Relaxed structures: LaH2I

Shear strain was applied to LaH2I between [11-20] and [1-100]. The strain is the decrease of the right angle between them, in hundredths of a radian. Indices refer to the conventional cell of the ordered crystal (R-3m). Only the atoms relaxed in the strained cells.

LaH2I (R-3m), relaxed in vdW-DF-C09 (SIESTA):
{"group": "R-3m", "cell": {"a": 4.07, "c": 33.516}, "sites": [["H", "6c", 0, 0, 0.188], ["H", "6c", 0, 0, 0.455], ["I", "6c", 0, 0, 0.2844], ["La", "6c", 0, 0, 0.1159]]}

LaH2I (R-3m), +1.5% shear strain between [11-20] and [1-100], relaxed in r2SCAN+D3(BJ) (our DFT code):
{"group": "P-1", "cell": {"a": 4.076, "b": 4.103, "c": 11.628, "alpha": 79.93, "beta": 79.95, "gamma": 60.65}, "sites": [["H", "2i", 0.1875, 0.1861, 0.4376], ["H", "2i", 0.4555, 0.458, 0.6339], ["I", "2i", 0.2823, 0.2833, 0.153], ["La", "2i", 0.1165, 0.117, 0.6506]]}

LaH2I (R-3m), +1.5% shear strain between [11-20] and [1-100], relaxed in rVV10 (our DFT code):
{"group": "P-1", "cell": {"a": 4.105, "b": 4.132, "c": 11.602, "alpha": 79.83, "beta": 79.85, "gamma": 60.65}, "sites": [["H", "2i", 0.1877, 0.1863, 0.4371], ["H", "2i", 0.4547, 0.4574, 0.636], ["I", "2i", 0.284, 0.2847, 0.1479], ["La", "2i", 0.116, 0.1166, 0.6522]]}

LaH2I (R-3m), +1.5% shear strain between [11-20] and [1-100], relaxed in HSE06+D3(BJ) (our DFT code):
{"group": "P-1", "cell": {"a": 4.019, "b": 4.045, "c": 11.271, "alpha": 79.75, "beta": 79.78, "gamma": 60.65}, "sites": [["H", "2i", 0.1882, 0.1866, 0.4355], ["H", "2i", 0.4548, 0.4586, 0.6358], ["I", "2i", 0.2846, 0.2847, 0.1462], ["La", "2i", 0.1156, 0.117, 0.6533]]}

LaH2I (R-3m), +3% shear strain between [11-20] and [1-100], relaxed in r2SCAN+D3(BJ) (our DFT code):
{"group": "P-1", "cell": {"a": 4.05, "b": 4.103, "c": 11.625, "alpha": 80.01, "beta": 80.06, "gamma": 61.29}, "sites": [["H", "2i", 0.1877, 0.1845, 0.4376], ["H", "2i", 0.4558, 0.4606, 0.6338], ["I", "2i", 0.2821, 0.2843, 0.153], ["La", "2i", 0.1168, 0.1175, 0.6506]]}

LaH2I (R-3m), +3% shear strain between [11-20] and [1-100], relaxed in rVV10 (our DFT code):
{"group": "P-1", "cell": {"a": 4.079, "b": 4.133, "c": 11.599, "alpha": 79.92, "beta": 79.96, "gamma": 61.29}, "sites": [["H", "2i", 0.1879, 0.1849, 0.4371], ["H", "2i", 0.455, 0.4602, 0.636], ["I", "2i", 0.2838, 0.2855, 0.1479], ["La", "2i", 0.1163, 0.1172, 0.6522]]}

LaH2I (R-3m), +3% shear strain between [11-20] and [1-100], relaxed in HSE06+D3(BJ) (our DFT code):
{"group": "P-1", "cell": {"a": 3.993, "b": 4.046, "c": 11.268, "alpha": 79.84, "beta": 79.89, "gamma": 61.29}, "sites": [["H", "2i", 0.1883, 0.185, 0.4355], ["H", "2i", 0.4551, 0.4624, 0.6357], ["I", "2i", 0.2844, 0.2849, 0.1462], ["La", "2i", 0.1158, 0.1185, 0.6533]]}

LaH2I (R-3m), +4.5% shear strain between [11-20] and [1-100], relaxed in r2SCAN+D3(BJ) (our DFT code) (doubtful):
{"group": "P-1", "cell": {"a": 4.023, "b": 4.104, "c": 11.622, "alpha": 80.1, "beta": 80.17, "gamma": 61.95}, "sites": [["H", "2i", 0.188, 0.1829, 0.4377], ["H", "2i", 0.4563, 0.463, 0.6337], ["I", "2i", 0.2818, 0.2853, 0.153], ["La", "2i", 0.1173, 0.1178, 0.6506]]}

LaH2I (R-3m), +4.5% shear strain between [11-20] and [1-100], relaxed in rVV10 (our DFT code):
{"group": "P-1", "cell": {"a": 4.052, "b": 4.133, "c": 11.596, "alpha": 80.0, "beta": 80.08, "gamma": 61.95}, "sites": [["H", "2i", 0.1881, 0.1833, 0.4371], ["H", "2i", 0.4556, 0.4628, 0.6358], ["I", "2i", 0.2836, 0.2863, 0.1479], ["La", "2i", 0.1167, 0.1176, 0.6522]]}

LaH2I (R-3m), +4.5% shear strain between [11-20] and [1-100], relaxed in LDA (VASP):
{"group": "P-1", "cell": {"a": 3.956, "b": 4.035, "c": 11.257, "alpha": 79.95, "beta": 80.02, "gamma": 61.95}, "sites": [["H", "2i", 0.1886, 0.1836, 0.4346], ["H", "2i", 0.4559, 0.4701, 0.6348], ["I", "2i", 0.2833, 0.2831, 0.1487], ["La", "2i", 0.1164, 0.1225, 0.6528]]}

LaH2I (R-3m), +4.5% shear strain between [11-20] and [1-100], relaxed in HSE06+D3(BJ) (our DFT code):
{"group": "P-1", "cell": {"a": 3.967, "b": 4.046, "c": 11.264, "alpha": 79.93, "beta": 80.0, "gamma": 61.95}, "sites": [["H", "2i", 0.1886, 0.1833, 0.4355], ["H", "2i", 0.4555, 0.4661, 0.6356], ["I", "2i", 0.2842, 0.2852, 0.1462], ["La", "2i", 0.1162, 0.1198, 0.6533]]}

LaH2I (R-3m), +4.5% shear strain between [11-20] and [1-100], relaxed in vdW-DF-C09 (SIESTA):
{"group": "P-1", "cell": {"a": 3.991, "b": 4.071, "c": 11.403, "alpha": 79.99, "beta": 80.06, "gamma": 61.95}, "sites": [["H", "2i", 0.1884, 0.1837, 0.436], ["H", "2i", 0.4558, 0.4665, 0.6348], ["I", "2i", 0.2844, 0.285, 0.1467], ["La", "2i", 0.1165, 0.1202, 0.6523]]}
